Relaxed structures: Fm-3m Pb(100) on Pm-3m LaMg(100)

5 cells of Pb(100) on 4 of LaMg(100), with [031] along [010]; the film is strained by +1.0% and +1.0% in the plane and −1.8% along its normal. The learned potential PET-MAD placed the film on the substrate, for up to three pairs of terminations. DFT then relaxed up to 6 Å on each side of the interface, with the rest of the substrate held and the rest of the film rigid, and the same atoms of each slab alone.

The interface (La12Mg12Pb25), relaxed in r2SCAN+rVV10:
49
Lattice="7.9269 0 0 0 7.9269 0 0 0 35.84" pbc="T T F"
Mg 1.984 1.974 6.958
Mg 5.947 1.974 6.958
Mg 1.984 5.938 6.958
Mg 5.947 5.938 6.958
La 0 3.959 8.933
La 3.964 3.959 8.933
La 0 7.923 8.933
La 3.964 7.923 8.933
Mg 1.984 1.979 10.917
Mg 5.948 1.979 10.917
Mg 1.984 5.942 10.917
Mg 5.948 5.942 10.917
La 7.92 0.006 12.785
La 7.924 3.945 12.943
La 3.971 7.922 12.966
La 3.965 3.952 13.081
Mg 1.747 1.765 14.923
Mg 1.733 6.144 14.891
Mg 6.202 6.132 14.913
Mg 6.184 1.769 14.959
La 3.949 3.972 16.271
La 3.959 7.875 16.751
La 0.023 3.96 16.89
La 0.021 7.896 17.687
Pb 5.597 2.201 18.542
Pb 2.362 2.16 18.693
Pb 2.363 5.62 18.675
Pb 5.602 5.707 18.713
Pb 7.885 3.843 20.309
Pb 3.909 7.899 20.697
Pb 6.847 1.152 21.601
Pb 0.979 6.592 21.663
Pb 2.608 2.983 21.83
Pb 5.277 4.866 21.826
Pb 1.571 0.755 24.019
Pb 4.742 2.34 24.019
Pb 7.912 3.926 24.019
Pb 3.156 5.511 24.019
Pb 6.327 7.096 24.019
Pb 7.12 1.544 26.534
Pb 2.364 3.13 26.534
Pb 5.535 4.715 26.534
Pb 0.779 6.3 26.534
Pb 3.95 7.886 26.534
Pb 1.573 0.752 28.864
Pb 4.743 2.338 28.864
Pb 7.914 3.923 28.864
Pb 3.158 5.508 28.864
Pb 6.329 7.094 28.864

The strained slab of Fm-3m Pb(100) alone (Pb25), relaxed in r2SCAN+rVV10:
25
Lattice="7.9269 0 0 0 7.9269 0 0 0 23.04" pbc="T T F"
Pb 1.543 0.752 7.07
Pb 4.729 2.343 7.076
Pb 7.894 3.933 7.071
Pb 3.126 5.518 7.075
Pb 6.318 7.107 7.07
Pb 7.103 1.554 9.194
Pb 2.344 3.132 9.185
Pb 5.514 4.727 9.184
Pb 0.756 6.306 9.197
Pb 3.93 7.892 9.185
Pb 1.551 0.759 11.513
Pb 4.722 2.345 11.513
Pb 7.892 3.93 11.513
Pb 3.136 5.516 11.513
Pb 6.307 7.101 11.513
Pb 7.1 1.549 14.029
Pb 2.344 3.134 14.029
Pb 5.515 4.72 14.029
Pb 0.759 6.305 14.029
Pb 3.93 7.89 14.029
Pb 1.553 0.757 16.359
Pb 4.723 2.342 16.359
Pb 7.894 3.928 16.359
Pb 3.138 5.513 16.359
Pb 6.309 7.098 16.359

The interface (La12Mg12Pb25), relaxed in r2SCAN+rVV10:
49
Lattice="7.9269 0 0 0 7.9269 0 0 0 34.56" pbc="T T F"
La 3.96 3.962 6.735
La 7.923 3.962 6.735
La 3.96 7.925 6.735
La 7.923 7.925 6.735
Mg 1.98 1.981 8.579
Mg 5.944 1.981 8.579
Mg 1.98 5.944 8.579
Mg 5.944 5.944 8.579
La 3.959 0.001 10.547
La 7.922 0.001 10.547
La 3.959 3.964 10.547
La 7.922 3.964 10.547
Mg 1.77 5.766 12.52
Mg 6.165 5.793 12.541
Mg 1.831 2.219 12.671
Mg 6.083 2.209 12.685
La 3.94 7.862 13.905
La 3.966 4.182 14.485
La 0.026 7.911 14.463
La 0.024 4.13 15.104
Mg 2.325 1.692 16.12
Mg 5.529 1.759 16.057
Mg 5.591 6.584 16.402
Mg 2.483 6.438 16.459
Pb 7.789 1.686 17.945
Pb 5.615 4.11 17.961
Pb 2.315 3.862 18.12
Pb 0.117 6.358 18.124
Pb 3.978 0.433 18.393
Pb 1.515 1.081 20.642
Pb 3.114 5.883 20.564
Pb 6.275 7.44 20.626
Pb 4.691 2.71 20.703
Pb 7.87 4.208 20.662
Pb 3.906 0.264 22.979
Pb 7.077 1.849 22.979
Pb 2.32 3.434 22.979
Pb 5.491 5.02 22.979
Pb 0.735 6.605 22.979
Pb 1.528 1.053 25.495
Pb 4.699 2.638 25.495
Pb 7.87 4.224 25.495
Pb 3.114 5.809 25.495
Pb 6.284 7.394 25.495
Pb 3.907 0.261 27.825
Pb 7.078 1.846 27.825
Pb 2.322 3.432 27.825
Pb 5.493 5.017 27.825
Pb 0.737 6.602 27.825
